Relaxed structures from a DFT study of an adlayer of tmm on Ru(10-11)

They can include metastable forms and reference structures, such as a clean host or a free molecule. Learned potentials proposed many of the starting structures, and made any amorphous part.

A slab (C4H6Ru56), relaxed in rev-vdW-DF2 with the first 28 atoms held:
66
Lattice="9.7555 0 0 -4.8777 9.4871 0 0 0 25" pbc="T T F"
Ru 3.493 0 6
Ru 8.371 1.355 6
Ru 3.493 2.711 6
Ru -1.385 4.066 6
Ru 3.493 5.421 6
Ru -1.385 6.777 6
Ru 3.493 8.132 6
Ru 0.866 0 6.343
Ru 5.743 1.355 6.343
Ru 0.866 2.711 6.343
Ru 5.744 4.066 6.343
Ru 0.866 5.421 6.343
Ru 5.744 6.777 6.343
Ru 0.866 8.132 6.343
Ru 7.241 0 8.058
Ru 2.363 1.355 8.058
Ru 7.241 2.711 8.058
Ru 2.363 4.066 8.058
Ru -2.515 5.421 8.058
Ru 2.363 6.777 8.058
Ru -2.515 8.132 8.058
Ru 4.614 0 8.401
Ru -0.264 1.355 8.401
Ru 4.614 2.711 8.401
Ru -0.264 4.066 8.401
Ru 4.614 5.421 8.401
Ru -0.264 6.777 8.401
Ru 4.614 8.132 8.401
Ru 6.098 1.367 10.146
Ru 1.216 8.142 10.149
Ru 1.226 0.009 10.156
Ru 1.223 2.714 10.151
Ru 6.113 4.071 10.153
Ru 1.217 5.432 10.158
Ru 6.088 6.779 10.152
Ru 8.359 0.018 10.492
Ru 3.469 1.368 10.496
Ru -1.384 2.709 10.472
Ru 3.476 4.073 10.485
Ru -1.401 5.425 10.487
Ru 3.469 6.777 10.487
Ru -1.411 8.144 10.493
Ru 5.025 0.014 12.142
Ru 4.988 2.723 12.138
Ru 0.15 4.067 12.138
Ru 5.017 5.419 12.143
Ru 0.128 6.808 12.142
Ru 5.014 8.114 12.132
Ru 0.127 1.31 12.198
Ru 2.392 2.732 12.448
Ru 2.378 5.494 12.417
Ru -2.534 6.773 12.423
Ru 2.34 8.146 12.419
Ru -2.497 9.448 12.437
Ru 7.191 1.346 12.47
Ru 7.224 4.097 12.47
C 7.96 2.671 14.12
C -0.331 2.462 14.188
C 0.599 3.6 14.175
C 0.197 1.131 14.36
H 1.632 3.31 14.504
H 7.626 3.673 14.517
H 9.261 0.355 14.7
H 7.372 1.916 14.692
H 0.3 4.506 14.722
H 1.201 1.054 14.796

A slab (C4H6Ru56), relaxed in rev-vdW-DF2 with the first 28 atoms held:
66
Lattice="9.7555 0 0 -4.8777 9.4871 0 0 0 25" pbc="T T F"
Ru 3.493 0 6
Ru 8.371 1.355 6
Ru 3.493 2.711 6
Ru -1.385 4.066 6
Ru 3.493 5.421 6
Ru -1.385 6.777 6
Ru 3.493 8.132 6
Ru 0.866 0 6.343
Ru 5.743 1.355 6.343
Ru 0.866 2.711 6.343
Ru 5.744 4.066 6.343
Ru 0.866 5.421 6.343
Ru 5.744 6.777 6.343
Ru 0.866 8.132 6.343
Ru 7.241 0 8.058
Ru 2.363 1.355 8.058
Ru 7.241 2.711 8.058
Ru 2.363 4.066 8.058
Ru -2.515 5.421 8.058
Ru 2.363 6.777 8.058
Ru -2.515 8.132 8.058
Ru 4.614 0 8.401
Ru -0.264 1.355 8.401
Ru 4.614 2.711 8.401
Ru -0.264 4.066 8.401
Ru 4.614 5.421 8.401
Ru -0.264 6.777 8.401
Ru 4.614 8.132 8.401
Ru 6.11 1.355 10.147
Ru 1.224 2.715 10.148
Ru 6.103 6.788 10.149
Ru 1.231 8.148 10.148
Ru 1.24 0.007 10.172
Ru 6.089 4.069 10.152
Ru 1.214 5.434 10.152
Ru 8.363 0.007 10.483
Ru 3.473 1.362 10.483
Ru 8.35 2.715 10.483
Ru 3.464 4.067 10.482
Ru -1.409 5.432 10.484
Ru 3.472 6.787 10.481
Ru -1.401 8.135 10.481
Ru 5.013 2.706 12.149
Ru 0.121 4.095 12.135
Ru 4.999 5.404 12.133
Ru 0.133 6.794 12.15
Ru 5.009 0.006 12.157
Ru 0.101 1.385 12.153
Ru 4.98 8.115 12.154
Ru 2.364 2.761 12.417
Ru 7.208 4.09 12.419
Ru 2.332 5.411 12.418
Ru -2.513 6.74 12.418
Ru 2.397 0.006 12.54
Ru 7.219 1.386 12.476
Ru 2.34 8.117 12.479
C 9.102 1.268 14.163
C 4.223 8.239 14.164
C 0.072 0.01 14.268
H 8.001 1.172 14.413
H 3.123 8.336 14.415
C 1.514 0.012 14.529
H -0.239 2.127 14.702
H 4.638 7.38 14.703
H 1.886 0.924 15.016
H -2.989 8.586 15.014

A slab (C4H6Ru56), relaxed in rev-vdW-DF2 with the first 28 atoms held:
66
Lattice="9.7555 0 0 -4.8777 9.4871 0 0 0 25" pbc="T T F"
Ru 3.493 0 6
Ru 8.371 1.355 6
Ru 3.493 2.711 6
Ru -1.385 4.066 6
Ru 3.493 5.421 6
Ru -1.385 6.777 6
Ru 3.493 8.132 6
Ru 0.866 0 6.343
Ru 5.743 1.355 6.343
Ru 0.866 2.711 6.343
Ru 5.744 4.066 6.343
Ru 0.866 5.421 6.343
Ru 5.744 6.777 6.343
Ru 0.866 8.132 6.343
Ru 7.241 0 8.058
Ru 2.363 1.355 8.058
Ru 7.241 2.711 8.058
Ru 2.363 4.066 8.058
Ru -2.515 5.421 8.058
Ru 2.363 6.777 8.058
Ru -2.515 8.132 8.058
Ru 4.614 0 8.401
Ru -0.264 1.355 8.401
Ru 4.614 2.711 8.401
Ru -0.264 4.066 8.401
Ru 4.614 5.421 8.401
Ru -0.264 6.777 8.401
Ru 4.614 8.132 8.401
Ru 1.216 5.428 10.121
Ru 1.218 0.009 10.155
Ru 6.095 1.359 10.153
Ru 1.225 2.721 10.159
Ru 6.107 4.083 10.157
Ru 6.107 6.773 10.157
Ru 1.227 8.133 10.158
Ru 3.465 1.368 10.483
Ru 8.349 2.712 10.484
Ru 3.477 4.082 10.484
Ru -1.389 5.426 10.477
Ru 3.477 6.77 10.488
Ru -1.406 8.142 10.483
Ru 3.468 9.485 10.485
Ru 5.011 0.003 12.142
Ru 0.129 1.365 12.143
Ru 5.039 2.703 12.122
Ru 0.102 4.069 12.13
Ru 0.101 6.79 12.129
Ru 5.041 8.149 12.123
Ru 5.003 5.425 12.178
Ru 2.348 0.023 12.426
Ru 7.224 1.345 12.424
Ru 7.262 4.045 12.438
Ru -2.494 6.803 12.436
Ru 2.361 2.702 12.457
Ru 2.305 5.428 12.539
Ru 2.36 8.15 12.46
C 4.867 5.431 14.333
C 2.6 4.209 14.376
C 3.406 5.428 14.405
C 2.598 6.645 14.377
H 3.182 3.259 14.47
H 3.178 7.595 14.478
H 5.336 4.526 14.744
H 5.329 6.339 14.744
H 1.679 4.208 14.965
H 1.676 6.643 14.965

A slab (C4H6Ru56), relaxed in rev-vdW-DF2 with the first 28 atoms held:
66
Lattice="9.7555 0 0 -4.8777 9.4871 0 0 0 25" pbc="T T F"
Ru 3.493 0 6
Ru 8.371 1.355 6
Ru 3.493 2.711 6
Ru -1.385 4.066 6
Ru 3.493 5.421 6
Ru -1.385 6.777 6
Ru 3.493 8.132 6
Ru 0.866 0 6.343
Ru 5.743 1.355 6.343
Ru 0.866 2.711 6.343
Ru 5.744 4.066 6.343
Ru 0.866 5.421 6.343
Ru 5.744 6.777 6.343
Ru 0.866 8.132 6.343
Ru 7.241 0 8.058
Ru 2.363 1.355 8.058
Ru 7.241 2.711 8.058
Ru 2.363 4.066 8.058
Ru -2.515 5.421 8.058
Ru 2.363 6.777 8.058
Ru -2.515 8.132 8.058
Ru 4.614 0 8.401
Ru -0.264 1.355 8.401
Ru 4.614 2.711 8.401
Ru -0.264 4.066 8.401
Ru 4.614 5.421 8.401
Ru -0.264 6.777 8.401
Ru 4.614 8.132 8.401
Ru 1.223 0.013 10.147
Ru 1.228 2.719 10.143
Ru 1.222 5.425 10.145
Ru 6.101 1.365 10.161
Ru 6.099 4.07 10.16
Ru 6.098 6.785 10.151
Ru 1.22 8.14 10.151
Ru 8.35 0.011 10.491
Ru 3.508 1.376 10.499
Ru 8.33 2.716 10.499
Ru 3.507 4.06 10.499
Ru -1.409 5.419 10.494
Ru 3.474 6.789 10.482
Ru -1.406 8.133 10.481
Ru 0.142 1.359 12.143
Ru 0.142 4.074 12.142
Ru 4.997 5.463 12.141
Ru 0.131 6.771 12.145
Ru 5.005 8.15 12.148
Ru 0.12 9.459 12.138
Ru 4.973 2.718 12.22
Ru 2.342 0.007 12.421
Ru 2.318 2.72 12.414
Ru 2.341 5.428 12.42
Ru -2.537 6.813 12.42
Ru 2.341 8.111 12.422
Ru 7.293 1.317 12.493
Ru 7.291 4.115 12.492
C 4.889 2.736 14.383
C 6.334 2.728 14.537
C 7.037 1.466 14.62
C 7.05 3.982 14.622
H 4.38 1.828 14.726
H 4.393 3.654 14.722
H 6.445 0.618 14.984
H 8.048 1.508 15.043
H -1.694 3.929 15.042
H 6.468 4.836 14.986

A slab (C4H6Ru56), relaxed in rev-vdW-DF2 with the first 28 atoms held:
66
Lattice="9.7555 0 0 -4.8777 9.4871 0 0 0 25" pbc="T T F"
Ru 3.493 0 6
Ru 8.371 1.355 6
Ru 3.493 2.711 6
Ru -1.385 4.066 6
Ru 3.493 5.421 6
Ru -1.385 6.777 6
Ru 3.493 8.132 6
Ru 0.866 0 6.343
Ru 5.743 1.355 6.343
Ru 0.866 2.711 6.343
Ru 5.744 4.066 6.343
Ru 0.866 5.421 6.343
Ru 5.744 6.777 6.343
Ru 0.866 8.132 6.343
Ru 7.241 0 8.058
Ru 2.363 1.355 8.058
Ru 7.241 2.711 8.058
Ru 2.363 4.066 8.058
Ru -2.515 5.421 8.058
Ru 2.363 6.777 8.058
Ru -2.515 8.132 8.058
Ru 4.614 0 8.401
Ru -0.264 1.355 8.401
Ru 4.614 2.711 8.401
Ru -0.264 4.066 8.401
Ru 4.614 5.421 8.401
Ru -0.264 6.777 8.401
Ru 4.614 8.132 8.401
Ru 1.226 2.721 10.149
Ru 6.11 4.082 10.149
Ru 6.111 6.776 10.148
Ru 1.225 8.136 10.148
Ru 1.212 0.004 10.152
Ru 6.092 1.368 10.152
Ru 1.24 5.429 10.171
Ru 8.342 0.001 10.482
Ru 3.469 1.366 10.484
Ru 8.351 2.721 10.482
Ru 3.477 4.069 10.481
Ru -1.391 5.428 10.483
Ru 3.474 6.784 10.483
Ru -1.404 8.136 10.483
Ru 4.999 0.029 12.136
Ru 0.121 1.339 12.134
Ru 5.012 2.728 12.15
Ru 5.014 8.127 12.149
Ru 0.104 4.049 12.154
Ru 5.01 5.427 12.157
Ru 0.102 6.806 12.153
Ru 2.331 0.024 12.419
Ru 7.211 1.345 12.419
Ru 2.366 2.674 12.419
Ru 2.365 8.182 12.417
Ru 7.22 4.053 12.478
Ru 2.401 5.426 12.539
Ru -2.535 6.806 12.476
C -0.635 4.173 14.169
C -0.631 6.688 14.169
C 0.094 5.43 14.275
H -1.734 4.271 14.42
H -1.731 6.593 14.418
C 1.536 5.43 14.534
H -0.218 3.312 14.704
H -0.214 7.547 14.706
H 1.912 4.517 15.016
H 1.911 6.341 15.02

A slab (C8H12Ru56), relaxed in rev-vdW-DF2 with the first 28 atoms held:
76
Lattice="9.7555 0 0 -4.8777 9.4871 0 0 0 25" pbc="T T F"
Ru 3.493 0 6
Ru 8.371 1.355 6
Ru 3.493 2.711 6
Ru -1.385 4.066 6
Ru 3.493 5.421 6
Ru -1.385 6.777 6
Ru 3.493 8.132 6
Ru 0.866 0 6.343
Ru 5.743 1.355 6.343
Ru 0.866 2.711 6.343
Ru 5.744 4.066 6.343
Ru 0.866 5.421 6.343
Ru 5.744 6.777 6.343
Ru 0.866 8.132 6.343
Ru 7.241 0 8.058
Ru 2.363 1.355 8.058
Ru 7.241 2.711 8.058
Ru 2.363 4.066 8.058
Ru -2.515 5.421 8.058
Ru 2.363 6.777 8.058
Ru -2.515 8.132 8.058
Ru 4.614 0 8.401
Ru -0.264 1.355 8.401
Ru 4.614 2.711 8.401
Ru -0.264 4.066 8.401
Ru 4.614 5.421 8.401
Ru -0.264 6.777 8.401
Ru 4.614 8.132 8.401
Ru 1.214 0.001 10.127
Ru 1.215 5.431 10.136
Ru 6.088 6.782 10.099
Ru 6.096 1.352 10.162
Ru 1.214 2.716 10.15
Ru 6.104 4.089 10.151
Ru 1.231 8.133 10.173
Ru 8.355 0.003 10.477
Ru 3.471 1.346 10.507
Ru 8.349 2.711 10.477
Ru 3.471 4.08 10.482
Ru -1.393 5.446 10.487
Ru 3.478 6.766 10.486
Ru -1.4 8.149 10.494
Ru 0.135 1.365 12.139
Ru 5.034 2.716 12.11
Ru 0.106 4.058 12.124
Ru 5.058 8.143 12.108
Ru 5.031 0.009 12.184
Ru 5.034 5.425 12.177
Ru 0.109 6.769 12.163
Ru 7.274 1.384 12.422
Ru 2.354 2.724 12.431
Ru 7.267 4.037 12.426
Ru 2.356 0.041 12.51
Ru -2.506 6.769 12.497
Ru 2.432 8.126 12.457
Ru 2.339 5.421 12.552
C -1.177 7.307 14.104
H -0.131 6.868 14.185
C 4.927 5.358 14.332
C -1.153 8.778 14.329
C 0.14 9.459 14.334
C 2.63 4.192 14.375
C 3.467 5.387 14.404
C 2.689 6.624 14.391
H 3.192 3.229 14.451
H 3.294 7.558 14.481
H 5.377 4.434 14.722
H 0.974 8.866 14.734
C -2.368 9.465 14.665
H 5.005 0.984 14.756
H 5.405 6.246 14.769
H -1.766 6.733 14.849
H 1.716 4.207 14.975
H 1.794 6.634 15.022
H -3.202 8.865 15.042
H 2.599 0.963 15.132

A slab (C8H12Ru56), relaxed in rev-vdW-DF2 with the first 28 atoms held:
76
Lattice="9.7555 0 0 -4.8777 9.4871 0 0 0 25" pbc="T T F"
Ru 3.493 0 6
Ru 8.371 1.355 6
Ru 3.493 2.711 6
Ru -1.385 4.066 6
Ru 3.493 5.421 6
Ru -1.385 6.777 6
Ru 3.493 8.132 6
Ru 0.866 0 6.343
Ru 5.743 1.355 6.343
Ru 0.866 2.711 6.343
Ru 5.744 4.066 6.343
Ru 0.866 5.421 6.343
Ru 5.744 6.777 6.343
Ru 0.866 8.132 6.343
Ru 7.241 0 8.058
Ru 2.363 1.355 8.058
Ru 7.241 2.711 8.058
Ru 2.363 4.066 8.058
Ru -2.515 5.421 8.058
Ru 2.363 6.777 8.058
Ru -2.515 8.132 8.058
Ru 4.614 0 8.401
Ru -0.264 1.355 8.401
Ru 4.614 2.711 8.401
Ru -0.264 4.066 8.401
Ru 4.614 5.421 8.401
Ru -0.264 6.777 8.401
Ru 4.614 8.132 8.401
Ru 1.219 0.002 10.149
Ru 1.216 2.728 10.146
Ru 6.094 4.07 10.136
Ru 1.221 8.137 10.149
Ru 6.102 1.357 10.155
Ru 1.231 5.434 10.15
Ru 6.106 6.779 10.156
Ru 8.355 0.006 10.489
Ru 3.466 1.354 10.48
Ru -1.396 2.729 10.478
Ru 3.466 4.068 10.484
Ru -1.398 5.412 10.491
Ru 3.481 6.779 10.492
Ru -1.406 8.141 10.478
Ru 0.146 1.387 12.127
Ru 4.984 2.687 12.13
Ru 0.13 6.813 12.146
Ru 0.145 9.485 12.141
Ru 0.119 4.143 12.216
Ru 4.997 5.396 12.153
Ru 4.986 8.145 12.158
Ru 2.371 2.695 12.444
Ru 2.378 5.455 12.444
Ru -2.477 9.474 12.404
Ru 7.222 1.358 12.461
Ru 7.214 4.05 12.457
Ru -2.489 6.774 12.519
Ru 2.352 8.157 12.459
C 0.671 1.977 14.123
C 7.974 2.784 14.144
C -0.326 3.065 14.193
C 4.347 5.499 14.194
C 4.272 8.004 14.181
C 5.039 6.772 14.296
H 1.703 2.354 14.412
C 0.142 4.408 14.39
H 3.251 5.573 14.432
H 3.176 7.865 14.414
H 7.714 1.728 14.463
C -3.275 6.819 14.549
H 4.784 4.644 14.723
H -0.577 5.168 14.703
H 4.654 8.861 14.743
H 0.492 1.095 14.754
H 7.368 3.444 14.798
H 1.137 4.525 14.831
H -2.926 7.751 15.014
H -2.88 5.932 15.064

A slab (C8H12Ru56), relaxed in rev-vdW-DF2 with the first 28 atoms held:
76
Lattice="9.7555 0 0 -4.8777 9.4871 0 0 0 25" pbc="T T F"
Ru 3.493 0 6
Ru 8.371 1.355 6
Ru 3.493 2.711 6
Ru -1.385 4.066 6
Ru 3.493 5.421 6
Ru -1.385 6.777 6
Ru 3.493 8.132 6
Ru 0.866 0 6.343
Ru 5.743 1.355 6.343
Ru 0.866 2.711 6.343
Ru 5.744 4.066 6.343
Ru 0.866 5.421 6.343
Ru 5.744 6.777 6.343
Ru 0.866 8.132 6.343
Ru 7.241 0 8.058
Ru 2.363 1.355 8.058
Ru 7.241 2.711 8.058
Ru 2.363 4.066 8.058
Ru -2.515 5.421 8.058
Ru 2.363 6.777 8.058
Ru -2.515 8.132 8.058
Ru 4.614 0 8.401
Ru -0.264 1.355 8.401
Ru 4.614 2.711 8.401
Ru -0.264 4.066 8.401
Ru 4.614 5.421 8.401
Ru -0.264 6.777 8.401
Ru 4.614 8.132 8.401
Ru 1.218 0.006 10.117
Ru 1.2 2.72 10.107
Ru 1.221 5.422 10.127
Ru 6.082 6.787 10.114
Ru 6.091 1.36 10.169
Ru 6.104 4.077 10.16
Ru 1.215 8.136 10.164
Ru 8.354 0.012 10.476
Ru 3.473 1.351 10.529
Ru 8.341 2.713 10.481
Ru 3.478 4.079 10.493
Ru -1.398 5.449 10.487
Ru 3.471 6.765 10.503
Ru -1.405 8.145 10.501
Ru 0.173 1.363 12.141
Ru 0.156 4.053 12.125
Ru 5.044 8.156 12.119
Ru 5.01 2.716 12.179
Ru 5.058 5.442 12.173
Ru 0.143 6.754 12.17
Ru 0.159 9.483 12.19
Ru 7.297 1.389 12.424
Ru 7.294 4.034 12.424
Ru 2.412 8.142 12.419
Ru 2.355 0.018 12.529
Ru 2.332 2.725 12.484
Ru 2.379 5.445 12.491
Ru -2.49 6.785 12.492
C 3.739 3.283 14.059
C -1.074 7.205 14.083
H 4.759 2.797 14.203
H -0.042 6.724 14.177
C 3.824 4.748 14.286
C 5.149 5.362 14.318
C -1.005 8.667 14.328
C 0.308 9.298 14.332
C 2.632 5.482 14.631
H 5.947 4.699 14.689
H 1.128 8.636 14.659
C -2.212 9.371 14.665
H 5.245 0.789 14.823
H 3.064 2.76 14.767
H 5.189 6.358 14.777
H -1.693 6.641 14.809
H 1.81 4.907 15.071
H 2.778 6.473 15.073
H -3.036 8.767 15.06
H 2.775 0.852 15.158

A slab (C8H12Ru56), relaxed in rev-vdW-DF2 with the first 28 atoms held:
76
Lattice="9.7555 0 0 -4.8777 9.4871 0 0 0 25" pbc="T T F"
Ru 3.493 0 6
Ru 8.371 1.355 6
Ru 3.493 2.711 6
Ru -1.385 4.066 6
Ru 3.493 5.421 6
Ru -1.385 6.777 6
Ru 3.493 8.132 6
Ru 0.866 0 6.343
Ru 5.743 1.355 6.343
Ru 0.866 2.711 6.343
Ru 5.744 4.066 6.343
Ru 0.866 5.421 6.343
Ru 5.744 6.777 6.343
Ru 0.866 8.132 6.343
Ru 7.241 0 8.058
Ru 2.363 1.355 8.058
Ru 7.241 2.711 8.058
Ru 2.363 4.066 8.058
Ru -2.515 5.421 8.058
Ru 2.363 6.777 8.058
Ru -2.515 8.132 8.058
Ru 4.614 0 8.401
Ru -0.264 1.355 8.401
Ru 4.614 2.711 8.401
Ru -0.264 4.066 8.401
Ru 4.614 5.421 8.401
Ru -0.264 6.777 8.401
Ru 4.614 8.132 8.401
Ru 1.209 0.009 10.096
Ru 1.2 2.718 10.109
Ru 1.225 5.417 10.113
Ru 6.095 1.364 10.163
Ru 6.098 4.078 10.162
Ru 6.101 6.785 10.156
Ru 1.222 8.14 10.155
Ru 8.359 0.011 10.48
Ru 3.474 1.35 10.529
Ru 8.332 2.711 10.481
Ru 3.482 4.08 10.495
Ru -1.393 5.439 10.478
Ru 3.466 6.768 10.512
Ru -1.405 8.149 10.495
Ru 0.202 1.351 12.134
Ru 0.151 4.049 12.125
Ru 0.116 6.762 12.146
Ru 5.056 8.168 12.125
Ru 5.01 2.718 12.185
Ru 5.038 5.439 12.19
Ru 0.167 9.472 12.184
Ru 7.298 1.402 12.415
Ru 7.288 4.042 12.421
Ru 2.396 8.143 12.435
Ru 2.334 2.727 12.486
Ru 2.362 5.446 12.487
Ru -2.489 6.779 12.464
Ru 2.363 0.029 12.57
C 3.733 3.264 14.07
C -0.747 7.095 14.101
H 4.746 2.77 14.23
C 0.758 9.12 14.248
C 3.807 4.728 14.292
C 5.122 5.357 14.331
C -0.574 8.548 14.291
H -1.782 6.763 14.425
H 1.577 8.385 14.459
C 2.604 5.449 14.628
C -1.746 9.353 14.577
H 5.928 4.705 14.703
H -0.049 6.45 14.659
H 5.801 0.569 14.796
H 3.041 2.745 14.765
H 5.152 6.356 14.783
H 3.343 0.848 15.008
H 1.784 4.86 15.055
H 2.741 6.433 15.086
H -2.552 8.824 15.105

A slab (C12H18Ru56), relaxed in rev-vdW-DF2 with the first 28 atoms held:
86
Lattice="9.7555 0 0 -4.8777 9.4871 0 0 0 25" pbc="T T F"
Ru 3.493 0 6
Ru 8.371 1.355 6
Ru 3.493 2.711 6
Ru -1.385 4.066 6
Ru 3.493 5.421 6
Ru -1.385 6.777 6
Ru 3.493 8.132 6
Ru 0.866 0 6.343
Ru 5.743 1.355 6.343
Ru 0.866 2.711 6.343
Ru 5.744 4.066 6.343
Ru 0.866 5.421 6.343
Ru 5.744 6.777 6.343
Ru 0.866 8.132 6.343
Ru 7.241 0 8.058
Ru 2.363 1.355 8.058
Ru 7.241 2.711 8.058
Ru 2.363 4.066 8.058
Ru -2.515 5.421 8.058
Ru 2.363 6.777 8.058
Ru -2.515 8.132 8.058
Ru 4.614 0 8.401
Ru -0.264 1.355 8.401
Ru 4.614 2.711 8.401
Ru -0.264 4.066 8.401
Ru 4.614 5.421 8.401
Ru -0.264 6.777 8.401
Ru 4.614 8.132 8.401
Ru 1.206 5.434 10.083
Ru 1.204 8.13 10.081
Ru 1.224 0.003 10.169
Ru 6.105 1.367 10.153
Ru 1.224 2.709 10.153
Ru 6.097 4.072 10.168
Ru 6.091 6.782 10.15
Ru 8.356 0.01 10.489
Ru 3.486 1.381 10.5
Ru 8.363 2.698 10.504
Ru 3.479 4.061 10.492
Ru -1.405 5.435 10.477
Ru 3.478 6.782 10.494
Ru -1.404 8.124 10.479
Ru 0.173 4.081 12.101
Ru 4.998 5.436 12.144
Ru 4.998 8.124 12.146
Ru 0.178 9.48 12.099
Ru 0.154 1.353 12.195
Ru 5.031 2.716 12.201
Ru 0.185 6.778 12.169
Ru 7.3 4.098 12.436
Ru -2.449 9.464 12.439
Ru 7.277 1.367 12.508
Ru 2.396 2.708 12.504
Ru 2.374 5.431 12.471
Ru 2.373 8.133 12.468
Ru -2.498 6.781 12.562
C 3.692 5.057 14.113
H 4.754 8.092 14.15
C 3.692 8.503 14.108
H 4.75 5.473 14.158
C 8.563 0.477 14.344
C 0.071 1.19 14.332
C 4.952 2.888 14.34
C 3.689 3.598 14.35
C 0.101 6.788 14.329
C -2.165 5.573 14.393
C -1.357 6.788 14.407
C -2.163 8.006 14.39
H -1.579 4.624 14.466
H -1.572 8.952 14.471
H 0.921 0.617 14.721
C 7.35 1.147 14.673
C 2.475 2.925 14.67
H 5.801 3.464 14.727
H 0.564 5.882 14.747
H 0.562 7.696 14.745
H 4.9 1.885 14.774
H 0.015 2.193 14.767
H 3.126 5.65 14.855
H 3.139 7.909 14.859
H 6.512 0.529 15.008
H 1.635 3.542 15.004
H 6.699 5.575 15.03
H -3.054 8.005 15.027
H 2.561 1.957 15.171
H 7.438 2.114 15.177

A slab (C12H18Ru56), relaxed in rev-vdW-DF2 with the first 28 atoms held:
86
Lattice="9.7555 0 0 -4.8777 9.4871 0 0 0 25" pbc="T T F"
Ru 3.493 0 6
Ru 8.371 1.355 6
Ru 3.493 2.711 6
Ru -1.385 4.066 6
Ru 3.493 5.421 6
Ru -1.385 6.777 6
Ru 3.493 8.132 6
Ru 0.866 0 6.343
Ru 5.743 1.355 6.343
Ru 0.866 2.711 6.343
Ru 5.744 4.066 6.343
Ru 0.866 5.421 6.343
Ru 5.744 6.777 6.343
Ru 0.866 8.132 6.343
Ru 7.241 0 8.058
Ru 2.363 1.355 8.058
Ru 7.241 2.711 8.058
Ru 2.363 4.066 8.058
Ru -2.515 5.421 8.058
Ru 2.363 6.777 8.058
Ru -2.515 8.132 8.058
Ru 4.614 0 8.401
Ru -0.264 1.355 8.401
Ru 4.614 2.711 8.401
Ru -0.264 4.066 8.401
Ru 4.614 5.421 8.401
Ru -0.264 6.777 8.401
Ru 4.614 8.132 8.401
Ru 1.227 0.018 10.149
Ru 1.197 2.723 10.115
Ru 6.081 4.07 10.104
Ru 6.075 6.777 10.093
Ru 6.099 1.365 10.17
Ru 1.22 5.42 10.154
Ru 1.212 8.139 10.158
Ru 8.361 0.031 10.493
Ru 3.482 1.355 10.522
Ru 8.351 2.711 10.496
Ru 3.468 4.071 10.495
Ru -1.408 5.43 10.491
Ru 3.47 6.766 10.492
Ru -1.403 8.139 10.489
Ru 0.169 4.082 12.146
Ru 5.031 8.127 12.108
Ru 0.182 1.358 12.194
Ru 5.031 2.721 12.163
Ru 5.075 5.438 12.168
Ru 0.14 6.764 12.155
Ru 0.153 9.481 12.197
Ru 2.398 8.13 12.402
Ru 7.293 1.351 12.506
Ru 2.409 2.726 12.496
Ru 7.29 4.085 12.476
Ru 2.408 5.47 12.501
Ru -2.495 6.785 12.461
Ru -2.479 9.467 12.503
H 4.81 2.881 14.139
C 3.736 3.277 14.098
C -1.123 3.667 14.096
H -0.059 4.079 14.141
C -1.133 7.088 14.103
H -0.084 6.651 14.176
C 0.155 1.512 14.336
C -1.115 2.208 14.333
C 3.749 4.75 14.315
C 5.041 5.432 14.321
C -1.12 8.543 14.347
C 0.153 9.233 14.332
C 7.428 1.529 14.663
H 0.993 2.109 14.723
H 5.862 4.833 14.743
C 2.535 5.437 14.661
H 5.021 6.447 14.74
H 1 8.619 14.677
C -2.334 9.222 14.664
H 0.116 0.511 14.775
H 5.016 0.729 14.81
H -1.737 6.502 14.821
H 3.213 2.705 14.89
H -1.672 4.255 14.857
H 6.608 2.146 15.046
H -3.166 8.599 15.012
H 1.719 4.832 15.076
H 2.636 6.423 15.128
H 7.527 0.556 15.153
H 2.634 0.696 15.177

A slab (C12H18Ru56), relaxed in rev-vdW-DF2 with the first 28 atoms held:
86
Lattice="9.7555 0 0 -4.8777 9.4871 0 0 0 25" pbc="T T F"
Ru 3.493 0 6
Ru 8.371 1.355 6
Ru 3.493 2.711 6
Ru -1.385 4.066 6
Ru 3.493 5.421 6
Ru -1.385 6.777 6
Ru 3.493 8.132 6
Ru 0.866 0 6.343
Ru 5.743 1.355 6.343
Ru 0.866 2.711 6.343
Ru 5.744 4.066 6.343
Ru 0.866 5.421 6.343
Ru 5.744 6.777 6.343
Ru 0.866 8.132 6.343
Ru 7.241 0 8.058
Ru 2.363 1.355 8.058
Ru 7.241 2.711 8.058
Ru 2.363 4.066 8.058
Ru -2.515 5.421 8.058
Ru 2.363 6.777 8.058
Ru -2.515 8.132 8.058
Ru 4.614 0 8.401
Ru -0.264 1.355 8.401
Ru 4.614 2.711 8.401
Ru -0.264 4.066 8.401
Ru 4.614 5.421 8.401
Ru -0.264 6.777 8.401
Ru 4.614 8.132 8.401
Ru 6.087 1.346 10.129
Ru 1.205 2.718 10.142
Ru 6.092 4.086 10.128
Ru 6.079 6.791 10.114
Ru 1.205 8.129 10.12
Ru 1.22 0.007 10.166
Ru 1.219 5.428 10.164
Ru 8.375 0.017 10.505
Ru 3.462 1.342 10.482
Ru -1.387 2.711 10.493
Ru 3.464 4.091 10.479
Ru -1.379 5.418 10.506
Ru 3.469 6.784 10.493
Ru -1.41 8.13 10.491
Ru 4.968 2.715 12.095
Ru 0.128 1.35 12.238
Ru 0.128 4.076 12.23
Ru 5.056 5.426 12.16
Ru 0.17 6.772 12.156
Ru 5.054 8.145 12.155
Ru 0.182 9.486 12.156
Ru 7.222 1.385 12.416
Ru 2.389 2.714 12.387
Ru 7.224 4.051 12.415
Ru 2.427 0.037 12.51
Ru 2.424 5.395 12.509
Ru -2.456 6.758 12.488
Ru 2.423 8.162 12.492
H 0 6.835 14.109
C -1.064 7.27 14.064
C 3.816 7.633 14.061
H 4.877 8.069 14.111
C 7.595 2.724 14.19
C -0.707 2.702 14.317
C 5.167 5.507 14.304
C 3.871 6.171 14.287
C -1.007 8.735 14.287
C 0.291 9.397 14.298
C -0.018 1.447 14.405
C 0.025 3.935 14.394
H 7.083 1.85 14.645
H 7.118 3.636 14.616
C 2.68 5.463 14.648
H 5.99 6.127 14.691
H 1.114 8.773 14.681
C -2.195 9.446 14.651
H 9.135 0.605 14.76
H 5.16 0.909 14.751
H 5.154 4.505 14.752
H -0.537 4.796 14.769
H 0.96 1.508 14.878
H 1.008 3.832 14.852
H -1.595 6.709 14.859
H 3.277 8.192 14.854
H 2.837 0.935 15.122
H 2.833 4.485 15.117
H 1.861 6.045 15.087
H -3.015 8.862 15.087
